Relaxed structures from a DFT study of gaseous NbCl4(NCO); name: tetrachloro(isocyanato)niobium

They can include metastable forms and fragments. An ion may have rearranged or come apart. Learned potentials proposed many of the starting structures.

The neutral form of NbCl4(NCO) (1 C, 4 Cl, 1 N, 1 Nb and 1 O atoms, singlet), relaxed in ωB97X-D3(BJ):
8
pbc="F F F"
Nb -0.179 0.559 -0.687
Cl -1.718 -0.886 -1.491
Cl -0.767 2.125 0.835
Cl 1.966 0.397 -1.375
Cl -0.642 2.042 -2.399
O 0.681 -2.125 2.611
C 0.45 -1.421 1.718
N 0.21 -0.69 0.788

The cation of NbCl4(NCO) (1 C, 4 Cl, 1 N, 1 Nb and 1 O atoms, charge +1, doublet), relaxed in ωB97X-D3(BJ):
8
pbc="F F F"
Nb -0.833 -0.039 0.004
Cl -1.243 0.987 -2.136
Cl -1.734 1.727 0.991
Cl -1.136 -1.51 -1.876
Cl -1.539 -1.66 1.34
O 3.296 0.24 0.838
C 2.191 0.167 0.569
N 0.999 0.087 0.269

The anion of NbCl4(NCO) (1 C, 4 Cl, 1 N, 1 Nb and 1 O atoms, charge -1, doublet), relaxed in ωB97X-D3(BJ):
8
pbc="F F F"
Nb -0.881 -0.099 -0.121
Cl -2.063 1.02 -1.775
Cl -1.291 1.679 1.44
Cl -0.31 -1.855 -1.658
Cl -2.211 -1.547 1.114
O 3.421 0.376 0.464
C 2.257 0.266 0.332
N 1.077 0.159 0.203

The neutral form of NbCl3(NCO) (1 C, 3 Cl, 1 N, 1 Nb and 1 O atoms, doublet), relaxed in ωB97X-D3(BJ):
7
pbc="F F F"
Nb -0.706 -0.686 0.261
Cl -1.081 -2.635 -0.838
Cl -2.624 0.514 0.103
Cl -0.053 -1.258 2.357
O 2.276 2.199 -0.853
C 1.496 1.369 -0.625
N 0.692 0.497 -0.405

The cation of NbCl3(NCO) (1 C, 3 Cl, 1 N, 1 Nb and 1 O atoms, charge +1, singlet), relaxed in ωB97X-D3(BJ):
7
pbc="F F F"
Nb -0.549 -0.639 0.551
Cl -0.811 -2.505 -0.579
Cl -2.508 0.269 0.962
Cl 0.496 -1.048 2.441
O 1.762 2.048 -1.769
C 1.14 1.327 -1.142
N 0.469 0.548 -0.464

The anion of NbCl3(NCO) (1 C, 3 Cl, 1 N, 1 Nb and 1 O atoms, charge -1, triplet), relaxed in ωB97X-D3(BJ):
7
pbc="F F F"
Nb -0.837 -0.626 0.201
Cl -0.82 -2.39 -1.381
Cl -2.811 0.662 -0.04
Cl -0.684 -1.492 2.402
O 2.648 1.979 -0.637
C 1.717 1.282 -0.396
N 0.786 0.585 -0.151
